Relaxed structures from a DFT study of an adatom of Cl on free-standing monolayer h-BN

They can include metastable forms and reference structures, such as a clean host or a free molecule. Learned potentials proposed many of the starting structures, and made any amorphous part.

A slab (B81ClN81, charge +2, net moment 1 μB), relaxed in r2SCAN+rVV10:
163
Lattice="22.4948 0 0 -11.2474 19.4811 0 0 0 16" pbc="T T F"
B 10 0 6.804
B 12.497 0.001 6.788
B 14.995 0 6.803
B 17.488 0.002 6.849
N 7.501 1.444 6.838
N 9.999 1.443 6.794
N 12.497 1.443 6.779
N 14.996 1.443 6.793
N 17.494 1.444 6.836
B 8.752 2.168 6.807
B 11.25 2.164 6.78
B 13.745 2.164 6.779
B 16.242 2.168 6.805
N 6.251 3.609 6.838
N 8.749 3.608 6.794
N 11.248 3.608 6.771
N 13.747 3.608 6.77
N 16.245 3.608 6.792
N 18.744 3.609 6.836
B 7.503 4.331 6.807
B 9.999 4.329 6.777
B 12.497 4.331 6.766
B 14.996 4.329 6.775
B 17.491 4.331 6.804
B 19.989 4.334 6.848
N -2.5 5.772 6.824
N 5 5.772 6.827
N 7.5 5.773 6.794
N 9.998 5.772 6.771
N 12.497 5.772 6.762
N 14.996 5.772 6.769
N 17.495 5.773 6.792
B -3.75 6.495 6.801
B -1.252 6.494 6.83
B 1.25 6.495 6.846
B 3.752 6.494 6.831
B 6.25 6.494 6.804
B 8.749 6.495 6.78
B 11.249 6.493 6.766
B 13.746 6.492 6.765
B 16.245 6.495 6.777
N -3.749 7.937 6.793
N -1.25 7.936 6.811
N 1.25 7.934 6.821
N 3.749 7.936 6.813
N 6.249 7.937 6.795
N 8.748 7.936 6.779
N 11.248 7.936 6.77
N 13.747 7.936 6.769
N 16.246 7.936 6.777
B -5 8.657 6.786
B -2.5 8.659 6.799
B 0.001 8.657 6.811
B 2.499 8.657 6.811
B 4.999 8.659 6.801
B 7.5 8.657 6.788
B 9.997 8.656 6.779
B 12.497 8.657 6.775
B 14.998 8.656 6.777
N -4.999 10.101 6.793
N -2.499 10.101 6.796
N 0 10.1 6.801
N 2.5 10.1 6.802
N 4.999 10.101 6.798
N 7.499 10.101 6.795
N 9.998 10.1 6.793
N 12.497 10.1 6.792
N 14.997 10.1 6.791
B -6.248 10.821 6.801
B -3.748 10.822 6.799
B -1.251 10.822 6.799
B 1.25 10.824 6.8
B 3.751 10.822 6.8
B 6.248 10.822 6.801
B 8.748 10.821 6.803
B 11.249 10.817 6.805
B 13.746 10.817 6.804
N -6.249 12.265 6.824
N -3.75 12.266 6.811
N -1.25 12.266 6.801
N 1.25 12.266 6.797
N 3.75 12.266 6.802
N 6.25 12.266 6.812
N 8.749 12.265 6.826
N 11.248 12.263 6.836
N 13.747 12.263 6.836
B -4.999 12.985 6.829
B -2.5 12.988 6.81
B 0.001 12.987 6.799
B 2.499 12.986 6.8
B 4.999 12.988 6.812
B 7.499 12.985 6.831
B 9.996 12.979 6.849
B 14.999 12.979 6.848
N -2.501 14.431 6.821
N 0 14.43 6.801
N 2.5 14.43 6.802
N 5.001 14.431 6.822
B -3.747 15.151 6.845
B -1.251 15.152 6.811
B 1.25 15.153 6.8
B 3.75 15.152 6.812
B 6.247 15.151 6.846
N -1.25 16.595 6.813
N 1.25 16.595 6.798
N 3.75 16.595 6.813
B -2.498 17.318 6.831
B 0.002 17.316 6.801
B 2.498 17.316 6.801
B 4.998 17.318 6.831
N -2.498 18.76 6.827
N 0 18.76 6.795
N 2.499 18.76 6.795
N 4.998 18.76 6.826
B 5.019 0.008 6.939
B 7.507 0.002 6.85
B 19.976 0.008 6.939
N 5.003 1.445 6.916
N 19.992 1.445 6.915
B 3.767 2.177 6.94
B 6.258 2.17 6.862
B 18.736 2.17 6.86
B 21.228 2.177 6.938
N -1.252 3.609 6.891
N 1.25 3.603 6.937
N 3.752 3.609 6.893
B -0.003 4.333 6.896
B 2.503 4.333 6.897
B 5.005 4.335 6.851
N 0 5.77 6.856
N 2.5 5.77 6.857
B 12.497 12.976 6.86
N -7.498 14.427 6.891
N -5.001 14.431 6.856
N 7.501 14.431 6.857
N 9.998 14.427 6.892
N 12.497 14.426 6.915
B -6.247 15.147 6.896
B 8.747 15.147 6.896
B 11.245 15.13 6.938
B 13.75 15.13 6.938
N -6.252 16.597 6.937
N -3.751 16.596 6.857
N 6.251 16.596 6.857
N 8.752 16.597 6.937
B -4.993 17.317 6.896
B 7.493 17.317 6.896
N -4.996 18.761 6.893
N 7.496 18.761 6.892
N -0.004 1.446 7.027
N 2.504 1.446 7.028
B 1.25 2.178 7.008
N -8.748 16.59 7.027
N 11.247 16.59 7.027
B -7.486 17.309 7.008
B 9.986 17.309 7.008
N -7.493 18.762 7.028
N 9.993 18.762 7.027
B 2.57 0.041 7.13
B 22.424 0.04 7.13
B 12.497 17.235 7.129
N -9.997 18.759 7.427
Cl -9.997 18.759 9.238

A slab (B81ClN81, charge +1), relaxed in r2SCAN+rVV10:
163
Lattice="22.4948 0 0 -11.2474 19.4811 0 0 0 16" pbc="T T F"
B 7.508 0.004 6.849
B 10.002 0.002 6.803
B 12.497 0.001 6.787
B 14.993 0.002 6.802
B 17.487 0.004 6.848
N 7.501 1.444 6.836
N 9.999 1.444 6.793
N 12.497 1.443 6.779
N 14.996 1.444 6.793
N 17.494 1.444 6.836
B 8.754 2.168 6.805
B 11.249 2.166 6.779
B 13.745 2.166 6.78
B 16.24 2.168 6.806
N 6.251 3.608 6.836
N 8.75 3.608 6.793
N 11.248 3.608 6.772
N 13.747 3.608 6.773
N 16.245 3.608 6.795
N 18.744 3.608 6.838
B 5.007 4.335 6.849
B 7.504 4.332 6.806
B 10.001 4.331 6.777
B 12.497 4.33 6.768
B 14.994 4.331 6.779
B 17.49 4.332 6.808
N -2.501 5.772 6.829
N 5 5.772 6.826
N 7.5 5.772 6.794
N 9.999 5.772 6.773
N 12.497 5.772 6.767
N 14.996 5.772 6.775
N 17.495 5.772 6.797
B -1.252 6.496 6.834
B 1.25 6.496 6.848
B 3.752 6.496 6.831
B 6.252 6.496 6.803
B 8.751 6.494 6.781
B 11.248 6.493 6.77
B 13.746 6.493 6.771
B 16.244 6.494 6.784
B 18.742 6.496 6.807
N -3.75 7.936 6.799
N -1.25 7.935 6.815
N 1.25 7.934 6.823
N 3.75 7.935 6.813
N 6.25 7.936 6.795
N 8.749 7.936 6.781
N 11.248 7.936 6.775
N 13.747 7.936 6.777
N 16.246 7.936 6.785
B -5 8.657 6.794
B -2.501 8.658 6.805
B 0 8.659 6.814
B 2.5 8.659 6.812
B 5 8.658 6.801
B 7.5 8.657 6.789
B 9.999 8.655 6.782
B 12.497 8.655 6.782
B 14.996 8.655 6.785
N -4.999 10.101 6.801
N -2.5 10.101 6.802
N 0 10.1 6.803
N 2.5 10.1 6.802
N 5 10.101 6.798
N 7.499 10.101 6.796
N 9.998 10.1 6.796
N 12.497 10.099 6.799
N 14.996 10.1 6.8
B -3.749 10.821 6.806
B -1.25 10.822 6.803
B 1.25 10.823 6.801
B 3.75 10.822 6.8
B 6.249 10.821 6.801
B 8.748 10.818 6.805
B 11.248 10.816 6.81
B 13.747 10.816 6.812
B 16.247 10.818 6.809
N -6.249 12.264 6.832
N -3.75 12.266 6.817
N -1.251 12.266 6.804
N 1.25 12.266 6.798
N 3.75 12.266 6.801
N 6.25 12.266 6.812
N 8.749 12.264 6.827
N 11.248 12.263 6.84
N 13.747 12.263 6.842
B -4.998 12.984 6.836
B -2.499 12.986 6.815
B 0 12.987 6.801
B 2.5 12.987 6.8
B 4.999 12.986 6.811
B 7.498 12.984 6.832
N -2.501 14.431 6.825
N -0.001 14.431 6.802
N 2.5 14.431 6.801
N 5.001 14.431 6.821
B -3.747 15.151 6.85
B -1.249 15.152 6.813
B 1.25 15.152 6.799
B 3.749 15.152 6.811
B 6.247 15.151 6.846
N -1.251 16.596 6.813
N 1.25 16.596 6.797
N 3.75 16.596 6.811
B -2.496 17.318 6.832
B 0.001 17.317 6.8
B 2.499 17.317 6.799
B 4.996 17.318 6.83
N -2.499 18.761 6.826
N 0 18.76 6.794
N 2.499 18.76 6.793
N 4.998 18.761 6.825
B 5.021 0.008 6.937
B 19.974 0.008 6.936
N 5.002 1.445 6.913
N 19.992 1.445 6.913
B 3.768 2.179 6.936
B 6.26 2.171 6.859
B 18.734 2.171 6.86
B 21.227 2.179 6.936
N -1.252 3.608 6.892
N 1.25 3.603 6.936
N 3.752 3.608 6.891
B -0.004 4.335 6.897
B 2.504 4.335 6.896
B 19.988 4.335 6.851
N 0 5.769 6.859
N 2.5 5.769 6.858
B 9.997 12.977 6.851
B 12.497 12.974 6.864
B 14.998 12.977 6.855
N -7.499 14.427 6.896
N -5.001 14.431 6.862
N 7.501 14.431 6.857
N 9.998 14.427 6.893
N 12.497 14.426 6.917
B -6.246 15.145 6.9
B 8.745 15.145 6.896
B 11.244 15.129 6.938
B 13.75 15.129 6.94
N -6.252 16.597 6.939
N -3.751 16.597 6.86
N 6.251 16.597 6.856
N 8.752 16.597 6.936
B -4.991 17.317 6.898
B 7.491 17.317 6.895
N -4.997 18.761 6.892
N 7.496 18.761 6.89
N -0.004 1.445 7.023
N 2.504 1.445 7.023
B 1.25 2.179 7.004
N -8.748 16.59 7.025
N 11.247 16.59 7.024
B -7.485 17.309 7.007
B 9.985 17.309 7.005
N -7.494 18.762 7.024
N 9.994 18.762 7.023
B 2.571 0.041 7.124
B 22.424 0.041 7.124
B 12.497 17.234 7.125
N -9.998 18.76 7.421
Cl -9.998 18.76 9.233

A slab (B81ClN81, charge +1, net moment 2 μB), relaxed in r2SCAN+rVV10:
163
Lattice="22.4948 0 0 -11.2474 19.4811 0 0 0 16" pbc="T T F"
B 2.516 0.009 0.044
B 5.003 0.002 0.03
B 7.501 0 0.044
B 17.494 0 0.044
B 19.992 0.002 0.03
B 22.478 0.009 0.042
N -0.002 1.444 0.018
N 2.502 1.444 0.019
N 5 1.443 0.032
N 7.499 1.443 0.044
N 14.996 1.443 0.05
N 17.495 1.443 0.043
N 19.994 1.443 0.031
B 1.25 2.166 0.029
B 3.753 2.166 0.03
B 6.249 2.165 0.041
B 8.749 2.166 0.048
B 16.246 2.166 0.047
B 18.745 2.165 0.039
B 21.241 2.166 0.028
N -1.25 3.608 0.034
N 1.25 3.606 0.036
N 3.75 3.608 0.037
N 6.249 3.608 0.045
N 8.749 3.608 0.049
N 13.747 3.607 0.049
N 16.246 3.608 0.047
N 18.745 3.608 0.042
B -2.5 4.331 0.042
B 0.001 4.328 0.04
B 2.499 4.328 0.042
B 5 4.331 0.045
B 7.5 4.329 0.049
B 12.497 4.33 0.05
B 14.997 4.328 0.049
B 17.495 4.329 0.046
N -2.5 5.772 0.048
N 0 5.771 0.049
N 14.997 5.772 0.049
N 17.496 5.772 0.049
B 13.746 10.821 0.05
N 11.248 12.265 0.048
N 13.747 12.265 0.046
B -7.497 12.985 0.046
B 9.997 12.985 0.049
B 12.497 12.986 0.044
N -7.498 14.429 0.038
N 9.998 14.429 0.041
N 12.497 14.429 0.035
B 11.248 15.147 0.034
B 13.747 15.147 0.032
B -6.249 15.152 0.043
B 8.749 15.152 0.046
N -8.747 16.592 0.022
N -6.25 16.595 0.038
N -3.749 16.595 0.05
N 8.749 16.595 0.039
N 11.247 16.592 0.022
B -7.497 17.316 0.031
B -4.999 17.316 0.042
B 7.499 17.316 0.044
B 9.997 17.315 0.031
B 12.497 17.297 0.045
N -9.997 18.759 0.048
N -7.496 18.76 0.021
N -4.997 18.76 0.037
N -2.499 18.759 0.05
N 7.497 18.76 0.037
N 9.995 18.76 0.02
B 9.997 -0.001 0.052
B 12.497 0.001 0.055
B 14.997 -0.001 0.052
N 9.998 1.443 0.05
N 12.497 1.443 0.052
B 11.249 2.164 0.051
B 13.746 2.164 0.05
N 11.248 3.607 0.05
B 9.997 4.328 0.051
N 2.5 5.771 0.05
N 4.999 5.772 0.052
N 7.499 5.772 0.053
N 9.998 5.772 0.052
N 12.497 5.772 0.05
B -3.748 6.493 0.051
B -1.251 6.493 0.052
B 1.25 6.494 0.054
B 3.75 6.493 0.055
B 6.248 6.493 0.056
B 8.748 6.495 0.054
B 11.249 6.493 0.052
B 13.746 6.493 0.05
B 16.246 6.495 0.05
N -3.749 7.937 0.054
N -1.249 7.936 0.057
N 1.25 7.936 0.06
N 3.749 7.936 0.061
N 6.249 7.937 0.06
N 8.748 7.936 0.056
N 11.248 7.936 0.053
N 13.747 7.936 0.051
N 16.246 7.936 0.052
B -5 8.657 0.054
B -2.499 8.659 0.057
B 0.001 8.657 0.061
B 2.499 8.657 0.063
B 4.999 8.659 0.063
B 7.499 8.657 0.06
B 9.997 8.657 0.055
B 12.497 8.659 0.052
B 14.998 8.657 0.052
N -4.999 10.101 0.055
N -2.499 10.101 0.06
N 0 10.101 0.064
N 2.5 10.101 0.067
N 4.999 10.101 0.066
N 7.498 10.101 0.061
N 9.998 10.101 0.055
N 12.497 10.101 0.051
N 14.997 10.101 0.051
B -6.248 10.823 0.053
B -3.748 10.822 0.058
B -1.25 10.822 0.063
B 1.25 10.824 0.067
B 3.75 10.822 0.067
B 6.248 10.822 0.064
B 8.748 10.823 0.058
B 11.248 10.821 0.052
N -6.248 12.265 0.051
N -3.749 12.266 0.058
N -1.25 12.266 0.064
N 1.25 12.266 0.068
N 3.749 12.266 0.068
N 6.249 12.266 0.064
N 8.748 12.265 0.056
B -5 12.987 0.053
B -2.499 12.988 0.061
B 0.001 12.987 0.066
B 2.499 12.987 0.068
B 4.999 12.988 0.066
B 7.5 12.987 0.059
N -4.999 14.43 0.05
N -2.5 14.43 0.059
N 0 14.43 0.064
N 2.5 14.43 0.066
N 4.999 14.43 0.063
N 7.499 14.43 0.055
B -3.748 15.151 0.053
B -1.251 15.151 0.061
B 1.25 15.153 0.065
B 3.75 15.151 0.064
B 6.248 15.151 0.058
N -1.25 16.595 0.058
N 1.25 16.595 0.061
N 3.749 16.595 0.06
N 6.249 16.595 0.052
B -2.499 17.317 0.053
B 0.001 17.316 0.059
B 2.499 17.316 0.059
B 4.999 17.317 0.055
N 0 18.759 0.055
N 2.499 18.759 0.056
N 4.999 18.759 0.05
Cl -10.001 18.764 2.589

A slab (B81ClN81, net moment 1 μB), relaxed in r2SCAN+rVV10:
163
Lattice="22.4948 0 0 -11.2474 19.4811 0 0 0 16" pbc="T T F"
B 2.519 0.011 6.743
B 5.003 0.001 6.713
B 7.5 0 6.711
B 9.999 0 6.709
B 12.497 0 6.708
B 14.996 0 6.706
B 17.495 0 6.704
B 19.991 0.001 6.706
B 22.476 0.011 6.739
N -0.002 1.444 6.706
N 2.502 1.444 6.709
N 5 1.444 6.71
N 7.499 1.443 6.708
N 9.998 1.443 6.706
N 12.497 1.443 6.705
N 14.996 1.443 6.703
N 17.495 1.443 6.702
N 19.994 1.444 6.704
B -1.253 2.167 6.705
B 1.25 2.165 6.714
B 3.753 2.167 6.709
B 6.251 2.165 6.708
B 8.749 2.165 6.706
B 11.248 2.165 6.705
B 13.747 2.165 6.704
B 16.246 2.165 6.702
B 18.744 2.165 6.703
N -1.25 3.608 6.703
N 1.25 3.606 6.709
N 3.75 3.608 6.706
N 6.25 3.608 6.705
N 8.749 3.608 6.704
N 11.248 3.607 6.703
N 13.747 3.607 6.702
N 16.246 3.608 6.702
N 18.745 3.608 6.702
B -2.5 4.33 6.703
B 0 4.329 6.707
B 2.5 4.329 6.708
B 5 4.33 6.706
B 7.499 4.329 6.705
B 9.998 4.329 6.704
B 12.497 4.329 6.703
B 14.996 4.329 6.702
B 17.495 4.329 6.702
N -2.5 5.772 6.705
N 0 5.771 6.708
N 2.5 5.771 6.708
N 5 5.772 6.706
N 7.499 5.772 6.704
N 9.998 5.772 6.703
N 12.497 5.772 6.703
N 14.997 5.772 6.703
N 17.496 5.772 6.703
B -3.749 6.494 6.706
B -1.25 6.493 6.708
B 1.25 6.493 6.71
B 3.75 6.493 6.708
B 6.249 6.494 6.706
B 8.749 6.494 6.704
B 11.248 6.493 6.703
B 13.747 6.493 6.703
B 16.246 6.494 6.704
N -3.749 7.937 6.708
N -1.249 7.936 6.71
N 1.25 7.936 6.711
N 3.749 7.936 6.71
N 6.249 7.937 6.707
N 8.748 7.937 6.705
N 11.248 7.936 6.704
N 13.747 7.936 6.704
N 16.247 7.937 6.706
B -4.999 8.658 6.709
B -2.499 8.658 6.711
B 0 8.658 6.712
B 2.5 8.658 6.712
B 4.999 8.658 6.709
B 7.499 8.658 6.707
B 9.998 8.658 6.705
B 12.497 8.658 6.705
B 14.997 8.658 6.706
N -4.998 10.101 6.711
N -2.499 10.101 6.714
N 0 10.101 6.715
N 2.5 10.101 6.714
N 4.999 10.101 6.711
N 7.499 10.101 6.708
N 9.998 10.101 6.706
N 12.497 10.101 6.707
N 14.997 10.101 6.709
B -6.248 10.822 6.712
B -3.749 10.823 6.714
B -1.249 10.823 6.716
B 1.25 10.823 6.715
B 3.749 10.823 6.713
B 6.249 10.823 6.71
B 8.748 10.822 6.708
B 11.248 10.822 6.707
B 13.747 10.822 6.709
N -6.248 12.265 6.714
N -3.749 12.266 6.716
N -1.25 12.266 6.717
N 1.25 12.266 6.716
N 3.75 12.266 6.714
N 6.249 12.266 6.711
N 8.748 12.265 6.709
N 11.248 12.265 6.709
N 13.747 12.265 6.711
B -7.498 12.986 6.714
B -4.999 12.987 6.716
B -2.499 12.987 6.718
B 0 12.987 6.717
B 2.5 12.987 6.716
B 4.999 12.987 6.713
B 7.499 12.987 6.71
B 9.998 12.986 6.709
B 12.497 12.985 6.712
N -7.498 14.429 6.715
N -4.999 14.431 6.718
N -2.5 14.43 6.718
N 0 14.43 6.717
N 2.5 14.43 6.715
N 5 14.43 6.712
N 7.499 14.431 6.711
N 9.998 14.429 6.709
N 12.497 14.429 6.713
B -8.747 15.147 6.716
B 11.247 15.147 6.712
B -6.249 15.151 6.719
B -3.749 15.152 6.718
B -1.249 15.152 6.717
B 1.25 15.152 6.715
B 3.75 15.152 6.713
B 6.249 15.152 6.711
B 8.749 15.151 6.711
N -8.748 16.592 6.715
N -6.25 16.596 6.719
N -3.749 16.595 6.717
N -1.25 16.595 6.715
N 1.25 16.595 6.713
N 3.75 16.595 6.711
N 6.249 16.595 6.709
N 8.75 16.596 6.711
N 11.248 16.592 6.712
B -7.497 17.316 6.722
B -4.998 17.317 6.717
B -2.499 17.317 6.715
B 0 17.316 6.713
B 2.5 17.316 6.711
B 4.999 17.317 6.709
B 7.498 17.317 6.709
B 9.997 17.316 6.716
B 12.497 17.294 6.744
N -7.496 18.761 6.714
N -4.997 18.76 6.712
N -2.499 18.759 6.711
N 0 18.759 6.71
N 2.5 18.759 6.708
N 4.999 18.759 6.705
N 7.497 18.76 6.704
N 9.996 18.761 6.707
N -9.998 18.759 6.756
Cl -10.002 18.762 9.298

A slab (B81ClN81, charge +1), relaxed in HSE06:
163
Lattice="22.4557 0 0 -11.2278 19.4472 0 0 0 16" pbc="T T F"
B 7.494 0.004 6.849
B 9.984 0.002 6.8
B 12.475 0.001 6.783
B 14.967 0.002 6.799
B 17.457 0.004 6.848
N 7.487 1.442 6.836
N 9.981 1.441 6.789
N 12.475 1.441 6.774
N 14.97 1.441 6.789
N 17.464 1.442 6.836
B 8.739 2.164 6.803
B 11.23 2.163 6.775
B 13.721 2.163 6.775
B 16.212 2.164 6.803
N 6.24 3.602 6.836
N 8.734 3.602 6.79
N 11.228 3.602 6.766
N 13.723 3.602 6.766
N 16.217 3.602 6.791
N 18.711 3.602 6.837
B 4.998 4.327 6.849
B 7.491 4.325 6.804
B 9.983 4.323 6.772
B 12.475 4.322 6.762
B 14.968 4.323 6.773
B 17.46 4.325 6.805
N -2.496 5.762 6.826
N 4.992 5.762 6.824
N 7.486 5.762 6.79
N 9.981 5.762 6.767
N 12.475 5.762 6.759
N 14.97 5.762 6.768
N 17.464 5.762 6.793
B -1.25 6.484 6.831
B 1.248 6.484 6.846
B 3.745 6.484 6.83
B 6.241 6.484 6.801
B 8.735 6.483 6.776
B 11.229 6.482 6.763
B 13.722 6.482 6.764
B 16.216 6.483 6.778
B 18.71 6.484 6.803
N -3.743 7.922 6.795
N -1.248 7.921 6.813
N 1.248 7.92 6.821
N 3.743 7.921 6.811
N 6.238 7.922 6.792
N 8.733 7.923 6.776
N 11.228 7.922 6.768
N 13.723 7.922 6.77
N 16.217 7.923 6.779
B -4.991 8.642 6.789
B -2.496 8.643 6.801
B 0 8.644 6.811
B 2.496 8.644 6.81
B 4.991 8.643 6.798
B 7.487 8.642 6.785
B 9.981 8.641 6.777
B 12.475 8.64 6.775
B 14.97 8.641 6.779
N -4.991 10.083 6.796
N -2.496 10.083 6.799
N 0 10.083 6.801
N 2.495 10.083 6.8
N 4.991 10.083 6.796
N 7.486 10.083 6.792
N 9.981 10.083 6.792
N 12.475 10.082 6.794
N 14.97 10.083 6.795
B -3.743 10.803 6.802
B -1.248 10.804 6.8
B 1.248 10.804 6.798
B 3.743 10.804 6.797
B 6.238 10.803 6.798
B 8.733 10.8 6.802
B 11.228 10.797 6.807
B 13.723 10.797 6.808
B 16.218 10.8 6.805
N -6.239 12.243 6.829
N -3.744 12.245 6.814
N -1.249 12.245 6.801
N 1.248 12.244 6.796
N 3.744 12.245 6.799
N 6.239 12.245 6.81
N 8.734 12.243 6.825
N 11.228 12.242 6.839
N 13.723 12.242 6.84
B -4.99 12.961 6.833
B -2.495 12.964 6.812
B 0 12.965 6.798
B 2.495 12.965 6.797
B 4.99 12.964 6.809
B 7.485 12.961 6.83
N -2.497 14.406 6.822
N -0.001 14.406 6.8
N 2.496 14.406 6.798
N 4.992 14.407 6.819
B -3.741 15.125 6.847
B -1.247 15.126 6.81
B 1.248 15.126 6.797
B 3.742 15.126 6.808
B 6.236 15.125 6.844
N -1.249 16.567 6.81
N 1.248 16.567 6.794
N 3.744 16.567 6.809
B -2.492 17.288 6.83
B 0.001 17.287 6.797
B 2.494 17.287 6.797
B 4.987 17.288 6.828
N -2.495 18.728 6.824
N 0 18.728 6.791
N 2.495 18.728 6.79
N 4.99 18.728 6.823
B 5.011 0.008 6.944
B 19.94 0.008 6.943
N 4.993 1.442 6.919
N 19.958 1.442 6.919
B 3.76 2.175 6.944
B 6.249 2.167 6.861
B 18.702 2.167 6.861
B 21.19 2.175 6.944
N -1.25 3.602 6.895
N 1.248 3.596 6.94
N 3.745 3.602 6.894
B -0.004 4.327 6.898
B 2.499 4.327 6.898
B 19.953 4.327 6.85
N 0 5.759 6.857
N 2.495 5.759 6.857
B 9.979 12.955 6.851
B 12.475 12.952 6.865
B 14.972 12.955 6.853
N -7.486 14.403 6.897
N -4.993 14.407 6.859
N 7.488 14.407 6.856
N 9.981 14.403 6.895
N 12.475 14.402 6.922
B -6.235 15.119 6.9
B 8.73 15.119 6.898
B 11.225 15.103 6.945
B 13.726 15.103 6.946
N -6.242 16.568 6.941
N -3.745 16.568 6.857
N 6.24 16.568 6.855
N 8.737 16.568 6.939
B -4.983 17.287 6.899
B 7.478 17.287 6.896
N -4.988 18.729 6.894
N 7.484 18.729 6.893
N -0.004 1.443 7.037
N 2.499 1.443 7.037
B 1.248 2.176 7.015
N -8.733 16.561 7.039
N 11.228 16.561 7.038
B -7.472 17.279 7.016
B 9.968 17.279 7.015
N -7.481 18.729 7.038
N 9.976 18.729 7.037
B 2.566 0.041 7.145
B 22.385 0.041 7.144
B 12.475 17.205 7.145
N -9.98 18.727 7.458
Cl -9.98 18.727 9.241

A slab (B81ClN81, net moment 1 μB), relaxed in HSE06:
163
Lattice="22.4557 0 0 -11.2278 19.4472 0 0 0 16" pbc="T T F"
B 2.513 0.01 6.741
B 4.994 0.002 6.693
B 7.487 0 6.686
B 9.981 0 6.686
B 12.475 0 6.686
B 14.97 0 6.685
B 17.464 0 6.684
B 19.957 0.002 6.691
B 22.438 0.01 6.741
N -0.002 1.442 6.7
N 2.497 1.442 6.701
N 4.991 1.441 6.689
N 7.486 1.441 6.685
N 9.981 1.441 6.685
N 12.475 1.441 6.685
N 14.97 1.441 6.684
N 17.465 1.441 6.683
N 19.959 1.441 6.688
B -1.251 2.163 6.691
B 1.248 2.162 6.702
B 3.746 2.163 6.692
B 6.24 2.162 6.686
B 8.734 2.161 6.685
B 11.228 2.161 6.685
B 13.723 2.161 6.685
B 16.217 2.161 6.683
B 18.711 2.162 6.685
N -1.248 3.602 6.684
N 1.248 3.6 6.69
N 3.744 3.602 6.685
N 6.238 3.602 6.684
N 8.733 3.602 6.685
N 11.228 3.601 6.685
N 13.723 3.601 6.684
N 16.218 3.602 6.683
N 18.712 3.602 6.683
B -2.496 4.323 6.684
B -0.001 4.322 6.687
B 2.496 4.322 6.688
B 4.991 4.323 6.685
B 7.486 4.322 6.685
B 9.981 4.322 6.685
B 12.475 4.322 6.685
B 14.97 4.322 6.684
B 17.465 4.322 6.683
N -2.495 5.762 6.684
N 0 5.762 6.686
N 2.495 5.762 6.686
N 4.991 5.762 6.685
N 7.486 5.762 6.685
N 9.98 5.762 6.685
N 12.475 5.762 6.685
N 14.97 5.762 6.684
N 17.465 5.762 6.684
B -3.743 6.483 6.685
B -1.248 6.482 6.686
B 1.248 6.482 6.687
B 3.743 6.482 6.686
B 6.238 6.483 6.685
B 8.733 6.482 6.685
B 11.228 6.482 6.685
B 13.723 6.482 6.685
B 16.218 6.482 6.685
N -3.743 7.923 6.686
N -1.247 7.923 6.687
N 1.248 7.923 6.687
N 3.743 7.923 6.687
N 6.238 7.923 6.686
N 8.733 7.923 6.685
N 11.228 7.923 6.685
N 13.723 7.923 6.685
N 16.218 7.923 6.685
B -4.99 8.643 6.686
B -2.495 8.643 6.687
B 0 8.643 6.688
B 2.495 8.643 6.688
B 4.99 8.643 6.687
B 7.485 8.643 6.686
B 9.98 8.643 6.685
B 12.475 8.643 6.685
B 14.97 8.643 6.686
N -4.99 10.084 6.687
N -2.495 10.084 6.688
N 0 10.084 6.689
N 2.495 10.084 6.689
N 4.99 10.084 6.688
N 7.485 10.084 6.686
N 9.98 10.083 6.685
N 12.475 10.083 6.685
N 14.971 10.083 6.686
B -6.238 10.803 6.687
B -3.743 10.804 6.688
B -1.248 10.804 6.69
B 1.248 10.804 6.69
B 3.743 10.804 6.689
B 6.238 10.804 6.687
B 8.733 10.803 6.686
B 11.228 10.803 6.685
B 13.723 10.803 6.686
N -6.238 12.244 6.686
N -3.743 12.245 6.689
N -1.248 12.245 6.69
N 1.248 12.244 6.69
N 3.743 12.245 6.689
N 6.238 12.245 6.687
N 8.733 12.244 6.685
N 11.228 12.244 6.685
N 13.723 12.244 6.685
B -7.485 12.963 6.686
B -4.99 12.965 6.688
B -2.495 12.965 6.69
B 0 12.965 6.691
B 2.495 12.965 6.69
B 4.99 12.965 6.689
B 7.485 12.965 6.687
B 9.98 12.963 6.686
B 12.475 12.963 6.687
N -7.485 14.404 6.687
N -4.991 14.406 6.688
N -2.495 14.405 6.69
N 0 14.405 6.69
N 2.495 14.405 6.69
N 4.99 14.405 6.688
N 7.486 14.406 6.687
N 9.98 14.404 6.686
N 12.475 14.404 6.69
B -8.732 15.121 6.693
B -6.238 15.125 6.69
B -3.743 15.126 6.689
B -1.248 15.126 6.69
B 1.248 15.126 6.69
B 3.743 15.126 6.689
B 6.238 15.126 6.687
B 8.733 15.125 6.689
B 11.227 15.121 6.692
N -8.733 16.564 6.701
N -6.239 16.567 6.692
N -3.743 16.566 6.688
N -1.248 16.566 6.689
N 1.248 16.566 6.689
N 3.743 16.566 6.687
N 6.238 16.566 6.686
N 8.734 16.567 6.691
N 11.228 16.564 6.701
B -7.484 17.286 6.704
B -4.99 17.287 6.69
B -2.495 17.286 6.688
B 0 17.286 6.688
B 2.495 17.286 6.688
B 4.99 17.286 6.686
B 7.485 17.287 6.688
B 9.979 17.286 6.703
B 12.475 17.265 6.741
N -7.483 18.728 6.701
N -4.989 18.727 6.687
N -2.495 18.727 6.686
N 0 18.727 6.687
N 2.495 18.727 6.686
N 4.99 18.727 6.684
N 7.484 18.727 6.685
N 9.978 18.728 6.7
N -9.98 18.727 6.777
Cl -9.981 18.727 9.317
